Relaxed structures: P213 RuSi(100) on I4/mmm Ca4P2O(001)

1 cell of RuSi(100) on 1 of Ca4P2O(001), with [001] along [010]; the film is strained by −4.6% and −4.6% in the plane and +6.8% along its normal. The learned potential PET-MAD placed the film on the substrate, for up to three pairs of terminations. DFT then relaxed up to 6 Å on each side of the interface, with the rest of the substrate held and the rest of the film rigid, and the same atoms of each slab alone.

The strained slab of P213 RuSi(100) alone (20 Ru and 20 Si atoms), relaxed in r2SCAN+rVV10:
40
Lattice="4.4829 0 0 0 4.4829 0 0 0 38.4" pbc="T T F"
Ru 1.927 2.122 7.519
Si 2.733 4.355 7.616
Si 4.143 2.079 8.274
Ru 0.502 4.391 8.593
Ru 2.828 3.35 9.911
Si 1.916 1.208 9.954
Si 0.531 3.443 10.821
Ru 4.08 1.091 11.037
Ru 1.832 2.198 12.346
Si 2.732 4.341 12.534
Si 4.137 2.107 13.276
Ru 0.553 4.446 13.522
Ru 2.794 3.308 14.831
Si 1.889 1.167 15.076
Si 0.495 3.403 15.788
Ru 4.076 1.067 16.032
Ru 1.839 2.202 17.34
Si 2.74 4.347 17.586
Si 4.137 2.107 18.296
Ru 0.553 4.446 18.543
Ru 2.794 3.308 19.851
Si 1.889 1.167 20.097
Si 0.495 3.403 20.808
Ru 4.076 1.067 21.052
Ru 1.839 2.202 22.361
Si 2.74 4.347 22.606
Si 4.137 2.107 23.317
Ru 0.553 4.446 23.563
Ru 2.794 3.308 24.871
Si 1.889 1.167 25.117
Si 0.496 3.406 25.826
Ru 4.081 1.074 26.064
Ru 1.837 2.195 27.377
Si 2.734 4.339 27.585
Si 4.132 2.092 28.39
Ru 0.545 4.426 28.511
Ru 2.753 3.392 29.836
Si 1.902 1.223 30.06
Si 0.52 3.38 30.799
Ru 4.181 1.138 30.871
